Relaxed point defects in InP (P63mc)

Each is one defect in a periodic cell, named by the atoms that it adds and removes. Nearby atoms may have rearranged, and its site needn't be the most stable one. Unless it was free, the lattice is the bulk crystal's, which may come from another functional.

One interstitial Cd atom (CdIn24P24, charge +2), relaxed in r2SCAN+rVV10:
49
Lattice="8.3101 0 -6.8196 -4.1551 7.1968 -6.8196 4.1551 7.1968 6.8196" pbc="T T T"
Cd 4.195 7.236 -12.287
In 4.195 4.71 -10.128
P 4.159 4.755 -7.61
P 2.025 8.378 -7.609
P 6.208 8.406 -7.609
In 2.112 5.99 -6.779
In 6.183 6.013 -6.774
In -0.058 9.577 -6.766
In 4.111 9.552 -6.78
In 8.302 9.58 -6.769
P 4.133 2.421 -4.212
P 8.32 2.412 -4.242
P -2.068 6.01 -4.247
P 2.122 6.037 -4.244
P 6.23 6.003 -4.239
P 0.046 9.617 -4.225
P 4.196 9.594 -4.246
P 8.331 9.565 -4.226
P 6.297 13.222 -4.249
In 2.076 1.211 -3.363
In 0.092 4.803 -3.422
In 4.17 4.81 -3.361
In 8.331 4.878 -3.406
In 2.117 8.423 -3.366
In 6.256 8.392 -3.365
In 10.412 8.397 -3.366
In 0.037 12.005 -3.376
In 4.153 11.978 -3.428
In 6.176 1.261 -3.306
In -1.984 8.451 -3.305
P 8.199 4.728 -0.866
P -0.017 4.934 -0.877
P 4.266 11.927 -0.881
P 2.011 1.167 -0.793
P 4.113 4.767 -0.82
P 2.07 8.415 -0.824
P 6.228 8.36 -0.822
P 10.38 8.373 -0.8
P -0.009 11.985 -0.812
In -0.049 2.59 -0.085
In 10.244 5.892 -0.07
In 2.216 13.066 -0.087
In 2.095 6.029 0.035
In 6.167 5.979 0.036
In 4.161 9.544 0.037
In 8.28 9.549 0.064
P 2.118 6.006 2.586
P 6.259 6.021 2.585
P 4.16 9.608 2.589

One interstitial Cd atom (CdIn48P48), relaxed in r2SCAN+rVV10:
97
Lattice="0 0 13.6392 12.4652 7.1968 0 0 14.3935 0" pbc="T T T"
In 2.076 6.025 0.001
In 6.248 13.18 0.002
Cd 12.459 7.201 1.367
P 4.173 2.411 2.533
P 2.082 6.034 2.548
P 6.219 5.997 2.543
P 0.005 9.579 2.532
P 4.185 9.588 2.543
P 8.297 9.614 2.532
P 6.258 13.184 2.548
P 10.391 13.224 2.544
P 8.298 16.787 2.542
P -0.001 2.5 2.565
P 10.307 5.952 2.58
P 2.16 13.147 2.568
In 2.112 1.222 3.418
In 4.141 4.81 3.395
In 2.098 8.42 3.404
In 6.242 8.384 3.402
In 10.351 8.426 3.43
In 0.005 11.953 3.43
In 8.332 12.006 3.402
In 6.233 15.579 3.396
In 10.377 15.611 3.4
In 8.237 4.76 3.464
In 0.002 4.888 3.455
In 4.228 11.954 3.458
P 4.138 4.798 5.946
P 6.223 15.58 5.947
P 10.373 15.597 5.949
P 2.064 1.192 5.969
P 8.279 4.782 6.01
P 2.078 8.402 5.951
P 6.229 8.385 5.95
P 10.383 8.396 5.977
P 4.174 11.978 6.006
P 8.311 11.995 5.95
P 12.46 12.023 6.002
P 12.457 19.187 5.978
In 4.154 2.398 6.797
In 2.082 6.012 6.823
In 6.205 5.995 6.823
In 10.37 5.989 6.819
In 4.159 9.576 6.825
In 8.295 9.599 6.807
In 12.461 9.61 6.819
In 2.083 13.181 6.819
In 6.245 13.19 6.826
In 10.371 13.207 6.822
In 8.293 16.771 6.824
In 12.458 16.777 6.809
P 4.177 2.414 9.343
P 0.003 2.408 9.375
P 2.092 6.009 9.369
P 6.221 6.008 9.371
P 10.384 6.001 9.373
P 0.005 9.583 9.356
P 4.16 9.586 9.37
P 8.303 9.611 9.354
P 2.081 13.195 9.374
P 6.246 13.205 9.372
P 10.378 13.206 9.368
P 8.311 16.784 9.371
In 2.102 1.216 10.196
In 0.001 4.821 10.193
In 4.155 4.799 10.227
In 8.295 4.794 10.193
In 2.08 8.402 10.226
In 6.24 8.401 10.223
In 10.374 8.409 10.211
In 4.17 11.989 10.194
In 8.313 11.999 10.226
In 6.232 15.597 10.228
In 10.391 15.599 10.223
In 12.462 19.176 10.208
P 2.088 1.209 12.742
P 8.229 4.755 12.743
P 4.212 11.948 12.745
P 12.453 12.077 12.745
P 4.122 4.795 12.779
P 2.082 8.41 12.776
P 6.232 8.374 12.771
P 10.368 8.397 12.764
P 8.314 11.994 12.775
P 6.217 15.568 12.779
P 10.364 15.602 12.772
P 12.455 19.171 12.76
In 0 2.499 13.561
In 6.193 5.988 13.635
In 4.172 9.568 13.636
In 8.295 9.595 13.616
In 2.151 13.147 13.565
In 10.364 13.22 13.637
In 4.154 16.79 13.616
In 8.283 16.768 13.635
In 12.454 16.777 13.616
In 10.287 20.331 13.582

One interstitial Cd atom (CdIn48P48, charge +1, atomic moments summing to 0.6 μB), relaxed in r2SCAN+rVV10:
97
Lattice="0 0 13.6392 12.4652 7.1968 0 0 14.3935 0" pbc="T T T"
Cd 0.011 0.018 1.331
P 0.002 2.445 2.549
P 4.178 2.416 2.536
P 2.089 6.011 2.54
P 6.229 6.008 2.539
P 0.004 9.574 2.535
P 4.162 9.594 2.538
P 8.291 9.616 2.535
P 2.112 13.181 2.549
P 6.247 13.203 2.539
P 10.385 13.207 2.54
P 8.313 16.791 2.538
P 10.359 5.984 2.557
In 4.157 4.811 3.401
In 8.255 4.771 3.433
In 0.001 4.871 3.433
In 2.088 8.401 3.403
In 6.229 8.399 3.402
In 4.214 11.968 3.431
In 8.313 12.008 3.404
In 6.24 15.595 3.4
In 10.382 15.597 3.402
In 2.139 1.241 3.46
In 10.328 8.44 3.458
In 0.003 11.927 3.457
P 4.147 4.796 5.947
P 2.078 8.404 5.947
P 6.233 8.392 5.947
P 8.314 11.994 5.948
P 6.226 15.59 5.947
P 10.382 15.6 5.947
P 2.074 1.2 5.991
P -0.001 4.812 5.976
P 8.299 4.794 5.975
P 10.38 8.4 5.99
P 4.164 11.99 5.974
P 12.462 19.186 5.989
In 4.165 2.406 6.817
In 2.086 6.011 6.806
In 6.217 5.998 6.806
In 10.376 5.992 6.822
In 4.161 9.585 6.806
In 8.294 9.604 6.819
In 12.461 9.611 6.824
In 2.086 13.186 6.823
In 6.246 13.197 6.807
In 10.378 13.207 6.806
In 8.302 16.781 6.806
In 12.463 16.776 6.818
P 0.001 2.408 9.377
P 4.164 2.407 9.365
P 2.091 6.009 9.354
P 6.221 6.005 9.354
P 10.386 6 9.375
P 0.003 9.592 9.367
P 4.159 9.585 9.354
P 8.307 9.604 9.368
P 2.082 13.196 9.376
P 6.247 13.205 9.354
P 10.376 13.207 9.353
P 8.31 16.783 9.354
In 2.086 1.209 10.209
In 4.153 4.803 10.218
In 8.291 4.79 10.17
In 2.081 8.4 10.216
In 6.233 8.397 10.214
In 10.379 8.404 10.214
In 4.174 11.986 10.17
In 8.311 12 10.216
In 12.464 12.023 10.169
In 6.233 15.594 10.218
In 10.385 15.598 10.214
In 12.464 19.185 10.211
P 8.213 4.745 12.724
P 4.252 11.937 12.726
P 12.461 12.117 12.724
P 2.064 1.195 12.774
P 4.134 4.79 12.772
P 2.079 8.416 12.768
P 6.24 8.38 12.766
P 10.391 8.39 12.779
P 8.325 11.986 12.769
P 6.214 15.581 12.771
P 10.375 15.612 12.766
P 12.46 19.197 12.776
In 12.46 9.761 13.533
In 2.21 13.111 13.536
In 4.146 2.394 13.623
In 2.098 6.032 13.634
In 6.196 5.996 13.633
In 4.173 9.562 13.633
In 8.307 9.591 13.622
In 6.27 13.195 13.633
In 10.362 13.229 13.634
In 8.289 16.765 13.632
In 12.46 16.791 13.621
In 10.253 20.31 13.553
